Relaxed structures: Fm-3m Au(100) on P42/mnm MnO2(100)

3 cells of Au(100) on 2 of MnO2(100), with [011] along [001]; the film is strained by +0.4% and −1.5% in the plane and +0.8% along its normal. The learned potential PET-MAD placed the film on the substrate, for up to three pairs of terminations. DFT then relaxed up to 6 Å on each side of the interface, with the rest of the substrate held and the rest of the film rigid, and the same atoms of each slab alone.

The interface (Au18Mn20O40), relaxed in r2SCAN+rVV10:
78
Lattice="2.8625 0 0 0 8.7615 0 0 0 48" pbc="T T F"
O 2.86 2.79 6.704
O 2.86 7.171 6.704
Mn 1.429 2.264 7.678
Mn 1.429 6.645 7.678
O 0.002 1.186 8.449
O 0.002 5.567 8.449
O 1.431 3.455 9.073
O 1.431 7.836 9.073
Mn 0 4.377 9.886
Mn 0 8.758 9.886
O 1.432 0.852 10.732
O 1.432 5.233 10.732
O 0 3.041 11.243
O 0 7.422 11.243
Mn 1.431 2.19 12.098
Mn 1.431 6.571 12.098
O 0 1.333 12.955
O 0 5.714 12.955
O 1.431 3.524 13.432
O 1.431 7.905 13.432
Mn 0 0 14.289
Mn 0 4.381 14.289
O 1.431 0.857 15.146
O 1.431 5.238 15.146
O 0 3.047 15.622
O 0 7.428 15.622
Mn 1.431 2.19 16.479
Mn 1.431 6.571 16.479
O 0 1.333 17.336
O 0 5.714 17.336
O 1.431 3.524 17.813
O 1.431 7.905 17.813
Mn 0 0 18.669
Mn 0 4.381 18.669
O 1.431 0.857 19.526
O 1.431 5.238 19.526
O 0 3.047 20.003
O 0 7.428 20.003
Mn 1.431 2.19 20.86
Mn 1.431 6.571 20.86
O 0 1.333 21.717
O 0 5.714 21.717
O 1.431 3.524 22.193
O 1.431 7.905 22.193
Mn 0 0 23.05
Mn 0 4.381 23.05
O 1.431 0.867 23.89
O 1.431 5.248 23.897
O 0 3.068 24.431
O 0 7.452 24.443
Mn 1.431 2.184 25.248
Mn 1.432 6.563 25.262
O 0 1.283 26.08
O 0 5.667 26.099
O 1.432 3.367 26.7
O 1.431 7.75 26.725
Mn 0 0.007 27.422
Mn 0.001 4.359 27.429
O 1.432 0.651 28.458
O 1.432 4.905 28.514
Au 1.433 5.792 30.524
Au 1.435 8.651 30.537
Au 1.434 2.811 30.699
Au 0.003 1.319 32.649
Au 0.002 4.318 32.631
Au 0.002 7.197 32.559
Au 1.434 2.814 34.688
Au 1.433 5.744 34.682
Au 1.434 8.636 34.686
Au 0.002 1.348 36.747
Au 0.002 4.269 36.747
Au 0.002 7.189 36.747
Au 1.429 2.801 38.834
Au 1.429 5.721 38.834
Au 1.429 8.642 38.834
Au 0 1.342 40.894
Au 0 4.262 40.894
Au 0 7.183 40.894

The strained slab of Fm-3m Au(100) alone (Au18), relaxed in r2SCAN+rVV10:
18
Lattice="2.8625 0 0 0 8.7615 0 0 0 24" pbc="T T F"
Au 1.435 2.806 6.915
Au 1.436 5.726 6.915
Au 1.436 8.646 6.915
Au 0.003 1.345 8.927
Au 0.002 4.266 8.927
Au 0.003 7.186 8.927
Au 1.431 2.806 10.976
Au 1.432 5.727 10.976
Au 1.431 8.648 10.976
Au 2.861 1.346 13.041
Au 2.861 4.266 13.041
Au 2.861 7.187 13.041
Au 1.425 2.799 15.128
Au 1.425 5.719 15.128
Au 1.425 8.64 15.128
Au 2.859 1.339 17.188
Au 2.859 4.26 17.188
Au 2.859 7.181 17.188
